Relaxed structures from a DFT study of these cases:
- a 2-atom Ru cluster on graphene
- a single Ru adatom on graphene
- a 3-atom Ru cluster on graphene
- a 4-atom Ru cluster on graphene
- a 5-atom Ru cluster on graphene
- a 6-atom Ru cluster on graphene

They can include metastable forms and reference structures, such as a clean host or a free molecule. Learned potentials proposed many of the starting structures, and made any amorphous part.

A slab (C50Ru3, net moment 2 μB), relaxed in PBEsol:
53
Lattice="12.294 0 0 6.147 10.6469 0 0 0 18.5294" pbc="T T F"
C 7.381 0.018 1.93
C 9.842 0.027 1.933
C 8.626 0.73 1.933
C 13.503 6.369 1.933
C 12.287 7.07 1.933
C 14.748 7.08 1.93
C 12.28 8.505 1.93
C 14.765 8.511 1.869
C 13.511 9.234 1.869
C 15.996 9.24 1.93
C 0.005 0.004 2.013
C 4.909 0.005 2.033
C 1.229 0.713 2.04
C 6.14 0.727 2
C 11.071 0.718 1.973
C 6.146 2.145 2.038
C 8.61 2.139 1.973
C 11.067 2.134 1.982
C 13.522 2.13 2.026
C 2.456 2.838 2.04
C 7.377 2.845 2.013
C 9.838 2.844 1.982
C 12.294 2.839 1.998
C 2.458 4.253 2.013
C 7.379 4.26 2.04
C 9.835 4.259 1.998
C 12.291 4.254 1.981
C 3.689 4.953 2.038
C 8.607 4.968 2.026
C 11.062 4.963 1.982
C 13.519 4.959 1.973
C 3.695 6.371 2
C 8.606 6.386 2.04
C 11.059 6.38 1.973
C 4.926 7.093 2.033
C 9.83 7.094 2.013
C 4.936 8.52 2
C 9.821 8.511 2.038
C 6.161 9.234 2.038
C 11.046 9.225 2
C 2.457 0.003 2.067
C 3.677 0.716 2.073
C 3.685 2.13 2.066
C 4.917 2.842 2.065
C 4.918 4.257 2.065
C 6.15 4.968 2.066
C 6.158 6.382 2.073
C 7.378 7.096 2.066
C 7.379 8.518 2.065
C 8.604 9.227 2.065
Ru 15.59 8.034 3.692
Ru 12.686 9.711 3.692
Ru 14.138 8.872 5.164

A slab (C50Ru3, net moment 2 μB), relaxed in rev-vdW-DF2:
53
Lattice="12.3195 0 0 6.1598 10.669 0 0 0 18.5679" pbc="T T F"
C 14.795 8.528 1.908
C 13.54 9.253 1.908
C 0.004 0.003 2.015
C 4.919 0.005 2.023
C 7.395 0.018 1.953
C 9.862 0.026 1.953
C 1.231 0.714 2.038
C 6.152 0.728 1.997
C 8.643 0.73 1.953
C 11.093 0.719 1.986
C 6.158 2.148 2.03
C 8.628 2.142 1.986
C 11.09 2.139 1.997
C 13.55 2.135 2.029
C 2.462 2.845 2.038
C 9.859 2.849 1.997
C 12.32 2.845 2.01
C 7.392 2.851 2.015
C 2.463 4.262 2.015
C 7.394 4.268 2.037
C 9.855 4.268 2.01
C 12.316 4.263 1.997
C 3.697 4.965 2.03
C 8.625 4.978 2.029
C 11.085 4.974 1.997
C 13.547 4.971 1.986
C 3.704 6.384 1.997
C 8.624 6.399 2.038
C 11.082 6.394 1.987
C 13.532 6.383 1.953
C 4.937 7.107 2.023
C 9.851 7.109 2.015
C 12.313 7.087 1.953
C 14.78 7.095 1.953
C 4.946 8.537 1.997
C 9.842 8.529 2.03
C 12.306 8.523 1.953
C 11.069 9.245 1.997
C 6.173 9.252 2.03
C 16.029 9.258 1.953
C 2.462 0.003 2.055
C 3.685 0.718 2.058
C 3.693 2.135 2.055
C 4.927 2.847 2.052
C 4.929 4.265 2.052
C 6.163 4.978 2.055
C 6.171 6.395 2.058
C 7.394 7.11 2.055
C 7.394 8.536 2.053
C 8.621 9.246 2.053
Ru 15.627 8.048 3.755
Ru 12.709 9.733 3.755
Ru 14.168 8.891 5.239

A slab (C50Ru4, net moment 4 μB), relaxed in r2SCAN+rVV10:
54
Lattice="12.2745 0 0 6.1372 10.63 0 0 0 18.5" pbc="T T F"
C 7.364 -0.001 1.846
C 9.817 0.009 1.9
C 3.682 0.709 1.942
C 6.136 0.703 1.86
C 8.591 0.708 1.864
C 11.045 0.713 1.944
C 6.139 2.113 1.901
C 8.598 2.119 1.9
C 7.372 2.819 1.937
C 9.822 2.831 1.943
C 12.275 7.086 1.94
C 12.272 8.504 1.885
C 14.72 8.512 1.899
C 11.046 9.212 1.898
C 13.497 9.214 1.858
C 15.947 9.227 1.937
C 11.045 10.628 1.887
C 2.455 0.005 1.974
C 12.274 0.007 1.983
C 1.229 0.711 1.989
C 3.678 2.118 1.995
C 11.047 2.126 1.958
C 13.498 2.125 2.021
C 4.91 2.816 1.98
C 12.272 2.833 2.009
C 9.825 4.248 1.981
C 12.271 4.249 2.02
C 8.608 4.955 2.037
C 11.05 4.961 1.988
C 11.052 6.376 1.972
C 13.493 6.378 1.992
C 9.829 7.088 1.991
C 14.713 7.095 1.976
C 9.824 8.507 1.957
C 6.14 9.229 2.038
C 8.598 9.22 1.992
C 2.449 2.829 2.073
C 4.916 4.221 2.113
C 7.386 4.227 2.057
C 13.493 4.958 2.071
C 8.616 6.375 2.059
C 15.933 6.398 2.11
C 7.389 7.101 2.148
C 7.374 8.527 2.06
C 17.173 8.535 2.058
C 14.706 4.239 2.16
C 6.146 4.928 2.187
C 4.886 7.11 2.186
C 3.675 4.957 2.269
C 6.155 6.388 2.257
Ru 6.707 6.707 4.215
Ru 6.059 4.471 4.279
Ru 4.449 7.272 4.272
Ru 3.835 5.055 4.401

A slab (C50Ru4), relaxed in r2SCAN+rVV10:
54
Lattice="12.2745 0 0 6.1372 10.63 0 0 0 18.5" pbc="T T F"
C 4.899 0.006 1.732
C 3.694 0.703 1.731
C 6.151 2.154 1.945
C 4.928 2.859 1.946
C 9.802 8.479 1.947
C 8.579 9.185 1.944
C 6.121 0.717 1.996
C 8.596 0.712 2.046
C 3.697 2.117 1.992
C 8.603 2.13 2.003
C 11.05 2.124 2.049
C 2.449 2.845 2.049
C 7.379 2.845 1.971
C 9.824 2.834 2.017
C 4.912 4.269 1.97
C 7.369 4.258 1.969
C 9.822 4.251 1.999
C 12.278 4.25 2.043
C 14.729 4.256 2.036
C 3.681 4.972 1.997
C 6.141 4.967 1.969
C 8.596 4.959 1.977
C 11.05 4.958 2.013
C 13.501 4.961 2.046
C 6.133 6.38 1.977
C 8.588 6.372 1.969
C 11.049 6.367 1.998
C 13.503 6.377 2.046
C 15.954 6.381 2.012
C 4.907 7.088 1.998
C 7.361 7.08 1.969
C 9.817 7.069 1.97
C 12.274 7.082 2.037
C 14.726 7.088 2.043
C 7.35 8.494 1.97
C 12.28 8.494 2.05
C 17.18 8.505 2.016
C 6.126 9.209 2.002
C 11.032 9.221 1.993
C 15.953 9.214 2.049
C 8.608 10.622 1.995
C 18.408 10.627 2.046
C 7.375 0.001 2.062
C 9.82 0 2.055
C 1.217 0.708 2.062
C 11.046 0.709 2.055
C 13.5 2.128 2.063
C 12.275 2.835 2.058
C 14.729 8.504 2.058
C 13.504 9.21 2.063
Ru 5.845 0.779 4.149
Ru 3.909 1.918 4.146
Ru 10.816 9.423 4.147
Ru 8.88 10.562 4.147

A slab (C50Ru4, net moment 4 μB), relaxed in r2SCAN+rVV10:
54
Lattice="12.2745 0 0 6.1372 10.63 0 0 0 18.5" pbc="T T F"
C 12.263 8.498 1.733
C 12.28 7.07 1.811
C 11.036 9.226 1.811
C 4.904 0.023 1.865
C 3.681 0.715 1.937
C 6.129 0.722 1.923
C 13.507 4.957 1.936
C 13.519 6.361 1.864
C 14.737 7.073 1.923
C 13.507 9.215 1.898
C 2.45 0.002 1.989
C 7.363 0.014 1.977
C 1.226 0.71 2.032
C 1.228 2.126 2.014
C 3.682 2.131 1.973
C 6.136 2.133 1.988
C 2.454 2.834 1.99
C 4.909 2.839 1.988
C 7.365 2.837 2.049
C 12.275 2.833 2.031
C 2.459 4.249 1.972
C 12.274 4.247 1.988
C 4.912 4.253 2.015
C 11.049 4.946 2.018
C 3.686 4.958 1.988
C 3.687 6.373 1.988
C 11.044 6.367 1.953
C 9.81 7.081 1.991
C 9.809 8.507 1.954
C 14.741 8.496 1.977
C 8.58 9.221 2.02
C 0.001 0.001 2.076
C 9.826 0.004 2.08
C 8.595 0.715 2.063
C 11.048 0.709 2.088
C 8.593 2.13 2.078
C 11.048 2.127 2.075
C 9.821 2.834 2.086
C 9.82 4.249 2.071
C 7.365 4.252 2.071
C 6.138 4.961 2.054
C 8.591 4.959 2.081
C 6.138 6.378 2.071
C 8.585 6.374 2.071
C 4.912 7.086 2.05
C 7.363 7.087 2.082
C 4.913 8.502 2.079
C 7.363 8.506 2.072
C 6.137 9.215 2.087
C 15.963 9.212 2.064
Ru 11.468 8.038 3.634
Ru 13.65 9.297 4.013
Ru 12.931 7.605 5.64
Ru 11.82 9.509 5.645

A slab (C50Ru4), relaxed in PBEsol:
54
Lattice="12.294 0 0 6.147 10.6469 0 0 0 18.5294" pbc="T T F"
C 4.907 0.006 1.689
C 3.7 0.703 1.687
C 6.162 2.158 1.948
C 4.935 2.866 1.946
C 9.818 8.491 1.947
C 8.591 9.199 1.947
C 6.128 0.717 1.976
C 3.704 2.117 1.973
C 8.618 2.134 2.006
C 7.392 2.85 1.976
C 9.84 2.838 2.021
C 4.919 4.277 1.974
C 7.38 4.266 1.973
C 9.838 4.257 2.003
C 14.754 4.263 2.05
C 3.686 4.981 2.004
C 6.151 4.975 1.972
C 8.61 4.966 1.981
C 11.068 4.965 2.02
C 6.143 6.391 1.98
C 8.602 6.381 1.972
C 11.067 6.376 2.005
C 15.979 6.392 2.02
C 4.914 7.1 2.002
C 7.373 7.091 1.972
C 9.834 7.079 1.974
C 7.361 8.507 1.974
C 17.206 8.519 2.02
C 6.135 9.223 2.005
C 11.049 9.24 1.975
C 8.625 10.64 1.974
C 7.385 0.002 2.067
C 9.836 0 2.064
C 1.221 0.708 2.066
C 8.609 0.713 2.053
C 11.064 0.71 2.064
C 11.069 2.127 2.058
C 13.522 2.131 2.076
C 2.456 2.848 2.064
C 12.296 2.838 2.072
C 12.298 4.256 2.057
C 13.523 4.969 2.062
C 13.524 6.388 2.062
C 12.293 7.093 2.051
C 14.749 7.1 2.056
C 12.297 8.509 2.065
C 14.751 8.518 2.072
C 13.525 9.226 2.077
C 15.978 9.23 2.058
C 18.438 10.643 2.052
Ru 5.839 0.792 4.087
Ru 3.909 1.907 4.083
Ru 10.838 9.452 4.084
Ru 8.908 10.567 4.084

A slab (C50Ru4), relaxed in rev-vdW-DF2:
54
Lattice="12.3195 0 0 6.1598 10.669 0 0 0 18.5679" pbc="T T F"
C 4.916 0.007 1.742
C 3.708 0.704 1.741
C 6.143 0.72 2.013
C 3.712 2.123 2.013
C 8.634 2.138 2.004
C 6.173 2.163 1.953
C 9.86 2.844 2.018
C 4.946 2.871 1.952
C 7.406 2.856 1.97
C 4.93 4.285 1.969
C 7.395 4.274 1.963
C 9.858 4.266 1.998
C 3.694 4.99 2.003
C 6.164 4.986 1.963
C 8.627 4.977 1.972
C 11.09 4.976 2.018
C 6.156 6.404 1.972
C 8.62 6.395 1.963
C 11.089 6.39 2.004
C 16.012 6.404 2.018
C 4.925 7.114 1.998
C 7.388 7.106 1.963
C 9.853 7.096 1.969
C 7.378 8.525 1.97
C 9.837 8.509 1.952
C 17.243 8.536 2.018
C 6.149 9.242 2.004
C 8.61 9.218 1.953
C 11.071 9.257 2.014
C 8.641 10.66 2.013
C 7.401 0.001 2.073
C 9.856 0 2.061
C 1.222 0.71 2.073
C 8.627 0.714 2.052
C 11.087 0.712 2.061
C 11.091 2.132 2.055
C 13.549 2.135 2.079
C 12.32 2.845 2.069
C 2.46 2.854 2.073
C 12.323 4.266 2.055
C 14.784 4.271 2.052
C 13.551 4.979 2.061
C 13.552 6.401 2.061
C 12.319 7.109 2.052
C 14.78 7.114 2.055
C 12.323 8.527 2.074
C 14.783 8.536 2.07
C 13.554 9.245 2.079
C 16.012 9.249 2.055
C 18.476 10.667 2.052
Ru 5.86 0.8 4.165
Ru 3.913 1.918 4.164
Ru 10.869 9.464 4.164
Ru 8.922 10.581 4.165

A slab (C50Ru4, net moment 4 μB), relaxed in PBEsol:
54
Lattice="12.294 0 0 6.147 10.6469 0 0 0 18.5294" pbc="T T F"
C 12.282 8.51 1.726
C 12.3 7.08 1.813
C 11.053 9.242 1.813
C 4.911 0.025 1.867
C 3.687 0.717 1.932
C 6.139 0.724 1.934
C 13.529 4.964 1.932
C 13.542 6.37 1.867
C 14.761 7.084 1.934
C 13.526 9.229 1.905
C 2.453 0.003 1.986
C 7.375 0.013 1.999
C 1.227 0.712 2.024
C 1.229 2.13 2.005
C 3.688 2.135 1.965
C 6.145 2.137 1.992
C 2.458 2.839 1.981
C 4.917 2.844 1.984
C 12.295 2.837 2.024
C 2.464 4.255 1.965
C 4.92 4.26 2.011
C 12.294 4.253 1.985
C 3.692 4.965 1.984
C 11.067 4.952 2.024
C 3.694 6.383 1.992
C 11.063 6.376 1.964
C 9.827 7.093 2.004
C 9.824 8.522 1.965
C 14.764 8.509 1.999
C 8.592 9.238 2.025
C 0.001 0.001 2.073
C 9.842 0.004 2.086
C 8.609 0.716 2.076
C 11.065 0.71 2.085
C 8.606 2.133 2.086
C 11.066 2.13 2.072
C 7.377 2.842 2.055
C 9.837 2.838 2.089
C 7.377 4.259 2.076
C 9.836 4.255 2.077
C 6.147 4.969 2.056
C 8.605 4.967 2.091
C 6.147 6.388 2.076
C 8.599 6.384 2.086
C 4.92 7.097 2.055
C 7.375 7.098 2.091
C 4.92 8.516 2.086
C 7.374 8.521 2.078
C 6.147 9.23 2.089
C 15.988 9.227 2.076
Ru 11.453 8.032 3.595
Ru 13.637 9.293 3.984
Ru 12.919 7.606 5.598
Ru 11.813 9.507 5.601

A slab (C50Ru4, net moment 4 μB), relaxed in rev-vdW-DF2:
54
Lattice="12.3195 0 0 6.1598 10.669 0 0 0 18.5679" pbc="T T F"
C 12.325 7.095 1.825
C 12.308 8.529 1.755
C 11.075 9.261 1.826
C 4.922 0.023 1.873
C 3.695 0.718 1.943
C 6.152 0.725 1.934
C 13.556 4.975 1.942
C 13.569 6.385 1.873
C 14.791 7.1 1.934
C 13.556 9.249 1.92
C 2.459 0.002 1.994
C 7.391 0.014 1.992
C 1.231 0.713 2.036
C 1.232 2.134 2.02
C 3.695 2.139 1.979
C 6.158 2.141 1.996
C 2.463 2.845 1.997
C 4.926 2.849 1.995
C 12.32 2.843 2.036
C 2.468 4.264 1.979
C 4.93 4.269 2.023
C 12.319 4.263 1.994
C 3.698 4.976 1.995
C 11.089 4.964 2.024
C 3.701 6.397 1.996
C 11.085 6.39 1.962
C 9.847 7.107 2.002
C 9.844 8.539 1.962
C 14.796 8.528 1.993
C 8.611 9.255 2.024
C 0.001 0.001 2.078
C 9.863 0.004 2.08
C 8.627 0.718 2.069
C 11.088 0.712 2.088
C 8.624 2.138 2.083
C 11.089 2.135 2.078
C 7.392 2.847 2.056
C 9.858 2.845 2.089
C 7.392 4.268 2.078
C 9.856 4.264 2.075
C 6.159 4.979 2.061
C 8.622 4.977 2.087
C 6.16 6.402 2.078
C 8.617 6.398 2.079
C 4.929 7.112 2.057
C 7.389 7.113 2.087
C 4.931 8.534 2.083
C 7.389 8.538 2.076
C 6.16 9.249 2.09
C 16.023 9.246 2.069
Ru 11.494 8.058 3.653
Ru 13.692 9.327 4.03
Ru 12.978 7.632 5.662
Ru 11.861 9.547 5.666

A slab (C50Ru5, net moment 6 μB), relaxed in r2SCAN+rVV10:
55
Lattice="12.2745 0 0 6.1372 10.63 0 0 0 18.5" pbc="T T F"
C 14.734 8.52 1.846
C 15.961 9.221 1.842
C 7.363 0.002 1.878
C 9.815 0 1.869
C 6.136 0.708 1.931
C 8.588 0.708 1.877
C 11.039 0.703 1.933
C 8.583 2.122 1.922
C 3.699 6.406 1.896
C 6.144 6.38 1.928
C 4.923 7.098 1.876
C 14.752 7.116 1.883
C 4.913 8.511 1.86
C 7.364 8.502 1.947
C 6.138 9.213 1.905
C 13.501 9.223 1.873
C 6.133 10.621 1.948
C 1.223 0.682 2.03
C 3.685 0.7 2.014
C 6.138 2.12 1.965
C 11.021 2.104 2.012
C 4.916 2.827 2.036
C 7.362 2.832 1.951
C 9.804 2.827 1.986
C 4.932 4.25 2.034
C 7.367 4.248 1.98
C 3.707 4.981 2.035
C 6.147 4.963 1.978
C 8.588 4.955 2.029
C 8.587 6.38 2.041
C 13.512 6.408 2.013
C 7.365 7.087 1.961
C 9.815 8.506 2.02
C 12.274 8.521 1.959
C 8.588 9.21 1.978
C 11.044 9.217 1.979
C 8.59 10.617 1.998
C 11.048 10.625 1.962
C 3.699 2.105 2.08
C 9.798 4.238 2.08
C 13.507 4.985 2.141
C 9.799 7.1 2.098
C 12.275 7.118 2.067
C 1.222 2.09 2.161
C 2.458 2.814 2.219
C 12.25 2.803 2.155
C 12.273 4.231 2.196
C 2.485 4.266 2.166
C 11.024 4.953 2.247
C 11.042 6.393 2.215
Ru 13.553 5.863 4.104
Ru 12.317 3.675 4.226
Ru 3.252 4.685 4.152
Ru 2.061 2.583 4.317
Ru 11.195 5.981 4.315

A slab (C50Ru5, net moment 1 μB), relaxed in r2SCAN+rVV10:
55
Lattice="12.2745 0 0 6.1372 10.63 0 0 0 18.5" pbc="T T F"
C 8.601 0.707 1.793
C 8.602 2.129 1.794
C 11.066 0.706 1.929
C 11.069 2.129 1.926
C 9.833 2.845 1.89
C 15.969 10.619 1.894
C 1.231 0.708 2.008
C 3.675 0.708 2.037
C 6.118 0.701 2.027
C 1.233 2.126 2.009
C 3.677 2.126 2.04
C 6.119 2.134 2.031
C 2.454 2.836 2.028
C 4.896 2.842 2.042
C 7.359 2.84 2.008
C 12.289 2.842 1.983
C 2.455 4.253 2.027
C 4.902 4.259 2.035
C 7.363 4.269 2.029
C 9.824 4.269 1.96
C 12.28 4.255 1.996
C 3.679 4.962 2.03
C 6.132 4.968 2.044
C 8.595 4.968 2.001
C 11.046 4.963 1.992
C 13.502 4.961 2.019
C 3.682 6.379 2.023
C 6.137 6.382 2.036
C 8.592 6.383 2.021
C 11.046 6.38 2.021
C 13.502 6.378 2.027
C 4.908 7.085 2.023
C 7.364 7.087 2.03
C 9.819 7.086 2.024
C 12.272 7.082 2.033
C 14.728 7.082 2.018
C 4.91 8.501 1.995
C 7.365 8.504 2.021
C 9.817 8.502 2.028
C 12.269 8.498 2.041
C 14.733 8.496 1.995
C 6.14 9.21 1.998
C 8.59 9.212 2.026
C 11.038 9.206 2.03
C 13.497 9.196 2.024
C 15.959 9.194 1.962
C 6.151 10.623 1.984
C 8.592 10.629 2.027
C 11.034 10.623 2.036
C 13.497 10.624 2.008
Ru 9.434 1.411 3.677
Ru 7.259 0.303 4.245
Ru 7.261 2.551 4.244
Ru 8.868 0.308 5.942
Ru 8.882 2.524 5.942

A slab (C50Ru5, net moment 1 μB), relaxed in r2SCAN+rVV10:
55
Lattice="12.2745 0 0 6.1372 10.63 0 0 0 18.5" pbc="T T F"
C 11.043 6.375 1.77
C 12.292 4.239 1.907
C 11.049 4.951 1.857
C 8.576 6.378 1.948
C 9.813 7.092 1.854
C 9.817 8.524 1.913
C 0.002 0.001 2.001
C 2.455 0.004 1.983
C 4.91 0.006 2.008
C 9.822 0.002 2.045
C 1.226 0.708 1.991
C 3.68 0.711 2.002
C 6.138 0.709 2.047
C 11.047 0.708 2.013
C 1.231 2.125 1.982
C 3.685 2.127 2.02
C 8.593 2.123 2.045
C 11.047 2.122 1.984
C 2.456 2.832 1.998
C 4.908 2.834 2.045
C 9.818 2.82 2.005
C 12.278 2.831 1.951
C 2.46 4.249 2.003
C 7.353 4.246 2.042
C 9.812 4.24 1.958
C 13.507 4.95 1.962
C 3.683 4.96 2.042
C 6.132 4.96 2.05
C 8.576 4.952 1.981
C 6.135 6.38 2.036
C 13.515 6.375 2.017
C 7.351 7.093 1.994
C 12.279 7.09 1.969
C 4.913 8.505 2.04
C 7.361 8.506 1.976
C 12.28 8.517 2.016
C 6.137 9.214 2.008
C 8.59 9.217 1.951
C 11.041 9.223 1.969
C 7.368 0.004 2.063
C 8.594 0.708 2.058
C 6.137 2.125 2.056
C 7.361 2.831 2.055
C 4.908 4.252 2.052
C 3.687 6.379 2.057
C 4.909 7.089 2.05
C 14.738 7.089 2.058
C 14.739 8.509 2.06
C 13.508 9.219 2.06
C 15.959 9.214 2.053
Ru 10.167 5.881 3.701
Ru 12.264 7.104 4.21
Ru 11.986 5.108 5.302
Ru 10.376 7.86 5.282
Ru 10.128 5.892 6.307

A slab (C50Ru5, net moment 1 μB), relaxed in r2SCAN+rVV10:
55
Lattice="12.2745 0 0 6.1372 10.63 0 0 0 18.5" pbc="T T F"
C 9.811 4.246 1.832
C 11.058 4.963 1.822
C 8.58 2.116 1.936
C 7.357 2.828 1.927
C 9.811 2.818 1.895
C 7.358 4.252 1.92
C 12.292 4.251 1.883
C 8.57 4.962 1.889
C 13.518 4.966 1.929
C 11.055 6.395 1.928
C 13.511 6.382 1.931
C 12.281 7.094 1.942
C 4.91 0.003 2.048
C 7.363 -0.001 2.005
C 6.135 0.707 2.009
C 8.588 0.705 1.991
C 3.685 2.127 2.037
C 6.136 2.125 1.979
C 11.046 2.115 1.994
C 2.456 2.833 2.025
C 4.907 2.834 2.002
C 12.283 2.829 1.995
C 2.46 4.254 1.986
C 4.909 4.252 1.998
C 3.684 4.962 1.999
C 6.131 4.961 1.984
C 3.685 6.38 2.002
C 6.134 6.379 2.028
C 8.581 6.375 2.003
C 4.908 7.088 2.036
C 9.82 7.093 2.03
C 14.731 7.089 1.98
C 12.279 8.509 1.999
C 14.732 8.506 2.005
C 11.048 9.216 2.049
C 13.502 9.213 2.005
C 15.956 9.212 2.036
C 15.957 10.628 2.028
C 2.456 0.002 2.095
C 1.227 0.706 2.089
C 3.682 0.709 2.066
C 11.045 0.699 2.051
C 1.238 2.122 2.051
C 7.357 7.088 2.057
C 4.91 8.505 2.059
C 7.364 8.507 2.092
C 9.821 8.515 2.08
C 6.136 9.212 2.089
C 8.589 9.216 2.1
C 6.14 10.629 2.088
Ru 10.831 3.974 3.732
Ru 9.859 6.2 4.293
Ru 8.935 4.394 5.348
Ru 11.836 5.684 5.309
Ru 10.878 3.917 6.351

A slab (C50Ru5, net moment 2 μB), relaxed in r2SCAN+rVV10:
55
Lattice="12.2745 0 0 6.1372 10.63 0 0 0 18.5" pbc="T T F"
C 13.518 4.952 1.638
C 14.725 4.255 1.656
C 1.214 2.099 1.925
C 2.442 2.844 1.948
C 12.26 2.808 1.93
C 12.289 4.241 1.893
C 3.699 6.404 1.923
C 13.518 6.372 1.89
C 14.745 7.113 1.924
C 7.361 0.006 1.997
C 9.813 0.003 1.971
C 1.224 0.692 1.978
C 6.135 0.71 2.04
C 8.588 0.711 1.983
C 11.04 0.703 1.968
C 8.585 2.126 1.999
C 11.026 2.111 1.957
C 7.362 2.836 2.042
C 9.807 2.826 1.978
C 9.811 4.243 2.037
C 3.667 4.967 1.951
C 6.146 6.382 2.023
C 4.922 7.097 1.978
C 7.365 8.504 2.044
C 12.279 8.516 2.033
C 14.732 8.529 1.952
C 17.187 8.511 1.98
C 6.137 9.213 2.003
C 13.503 9.228 1.974
C 15.958 9.221 1.965
C 6.133 10.624 1.981
C 8.594 10.62 2.021
C 3.681 0.702 2.055
C 3.688 2.116 2.054
C 6.137 2.126 2.056
C 4.915 2.832 2.063
C 4.921 4.252 2.057
C 7.367 4.252 2.067
C 11.041 4.943 2.056
C 6.142 4.965 2.059
C 8.592 4.958 2.08
C 8.591 6.378 2.113
C 7.365 7.088 2.062
C 12.286 7.101 2.052
C 9.819 8.505 2.111
C 8.591 9.211 2.061
C 11.049 9.214 2.077
C 11.048 10.628 2.063
C 11.051 6.376 2.177
C 9.806 7.095 2.155
Ru 12.584 4.013 3.988
Ru 13.839 6.208 3.99
Ru 2.36 2.984 4.094
Ru 3.494 4.968 4.101
Ru 11.448 6.135 4.319

A slab (C50Ru5, net moment 6 μB), relaxed in r2SCAN+rVV10:
55
Lattice="12.2745 0 0 6.1372 10.63 0 0 0 18.5" pbc="T T F"
C 4.891 4.237 1.935
C 7.366 4.237 1.937
C 6.126 4.939 1.882
C 8.604 4.952 1.938
C 6.138 6.366 1.862
C 8.616 6.377 1.884
C 7.374 7.08 1.86
C 9.841 7.096 1.937
C 2.459 0.008 2.036
C 4.912 0.002 2.012
C 7.364 0.001 2.025
C 9.816 0.005 2.045
C 12.274 0.014 2.046
C 1.23 0.718 2.034
C 3.685 0.711 2.018
C 6.137 0.708 2.011
C 8.591 0.71 2.034
C 11.044 0.714 2.044
C 3.679 2.125 2
C 6.137 2.122 1.989
C 8.592 2.123 2.02
C 11.047 2.128 2.034
C 13.501 2.128 2.023
C 2.453 2.834 2.005
C 4.904 2.831 1.97
C 7.365 2.818 1.993
C 9.822 2.833 2.02
C 12.274 2.836 2.025
C 9.834 4.243 1.995
C 14.723 4.249 2.001
C 12.275 4.251 2.014
C 3.674 4.952 1.981
C 11.05 4.959 1.993
C 13.5 4.96 2.015
C 11.052 6.381 1.973
C 13.498 6.377 2.022
C 15.94 6.37 2.032
C 4.899 7.086 2.047
C 12.277 7.089 2.004
C 14.72 7.087 2.04
C 7.37 8.514 2.042
C 9.831 8.507 1.98
C 12.276 8.505 2.007
C 14.72 8.507 2.037
C 17.17 8.517 2.049
C 6.133 9.232 2.047
C 8.607 9.223 2.028
C 11.053 9.217 2
C 13.501 9.214 2.025
C 15.945 9.22 2.047
Ru 7.248 5.868 3.651
Ru 5.069 7.32 4.274
Ru 7.066 8.49 4.272
Ru 5.966 5.824 5.815
Ru 7.936 6.974 5.811

A slab (C50Ru5), relaxed in r2SCAN+rVV10:
55
Lattice="12.2745 0 0 6.1372 10.63 0 0 0 18.5" pbc="T T F"
C 8.604 0.706 1.856
C 11.067 0.704 1.913
C 8.603 2.129 1.856
C 11.067 2.13 1.912
C 9.834 2.848 1.89
C 15.972 10.617 1.89
C 1.233 0.708 1.986
C 3.676 0.709 2.033
C 1.233 2.127 1.987
C 3.676 2.126 2.034
C 2.455 2.837 2.012
C 12.292 2.843 1.964
C 4.901 4.259 2.033
C 7.36 4.269 2.049
C 9.822 4.272 1.957
C 12.279 4.255 1.978
C 14.728 4.253 2.012
C 3.679 4.962 2.019
C 6.132 4.967 2.046
C 8.594 4.969 2.004
C 11.046 4.965 1.979
C 13.502 4.961 2.004
C 6.135 6.381 2.025
C 8.591 6.383 2.012
C 11.045 6.381 2.009
C 13.5 6.377 2.018
C 15.955 6.378 2.011
C 4.908 7.084 2.008
C 7.363 7.088 2.017
C 9.818 7.087 2.012
C 12.272 7.083 2.026
C 14.728 7.081 2.013
C 4.909 8.499 1.978
C 7.365 8.504 2.003
C 9.817 8.503 2.019
C 12.269 8.498 2.048
C 14.731 8.496 2.004
C 6.142 9.21 1.978
C 8.59 9.212 2.012
C 11.038 9.206 2.033
C 15.96 9.193 1.957
C 6.155 10.622 1.963
C 8.592 10.628 2.012
C 11.034 10.623 2.05
C 6.116 0.703 2.069
C 6.115 2.132 2.07
C 4.897 2.842 2.05
C 7.362 2.839 2.07
C 13.497 9.196 2.05
C 13.499 10.626 2.07
Ru 9.613 1.418 3.661
Ru 7.29 0.29 4.276
Ru 7.287 2.543 4.276
Ru 9.02 0.305 5.872
Ru 9.018 2.531 5.873

A slab (C50Ru5, net moment 2 μB), relaxed in PBEsol:
55
Lattice="12.294 0 0 6.147 10.6469 0 0 0 18.5294" pbc="T T F"
C 14.743 4.264 1.59
C 13.535 4.962 1.592
C 1.218 2.1 1.934
C 2.445 2.853 1.903
C 12.315 4.248 1.895
C 3.668 4.974 1.904
C 3.707 6.413 1.934
C 13.543 6.377 1.893
C 14.769 7.126 1.947
C 7.372 0.008 2.001
C 9.829 0.003 1.978
C 1.228 0.69 1.986
C 6.143 0.712 2.041
C 8.601 0.713 1.987
C 11.058 0.704 1.978
C 3.69 2.122 2.039
C 8.597 2.129 2.003
C 11.043 2.114 1.972
C 7.373 2.841 2.042
C 9.822 2.83 1.991
C 12.278 2.812 1.951
C 4.925 4.26 2.039
C 6.159 6.393 2.023
C 4.934 7.109 1.987
C 4.922 8.525 1.992
C 14.755 8.544 1.969
C 6.149 9.226 2.012
C 13.525 9.244 1.987
C 15.985 9.236 1.977
C 6.143 10.64 1.991
C 8.608 10.634 2.022
C 4.918 -0.001 2.066
C 3.686 0.704 2.052
C 6.145 2.13 2.053
C 4.921 2.837 2.051
C 9.827 4.247 2.057
C 7.377 4.259 2.068
C 11.06 4.949 2.089
C 6.151 4.974 2.053
C 8.605 4.966 2.09
C 8.606 6.387 2.126
C 7.379 7.098 2.068
C 12.309 7.113 2.082
C 7.379 8.516 2.052
C 9.837 8.518 2.124
C 12.3 8.53 2.052
C 8.607 9.225 2.067
C 11.066 9.23 2.087
C 11.07 6.386 2.189
C 9.822 7.105 2.176
Ru 2.329 2.99 3.997
Ru 12.622 4.009 3.96
Ru 3.483 5.011 3.998
Ru 13.881 6.212 3.961
Ru 11.505 6.121 4.25
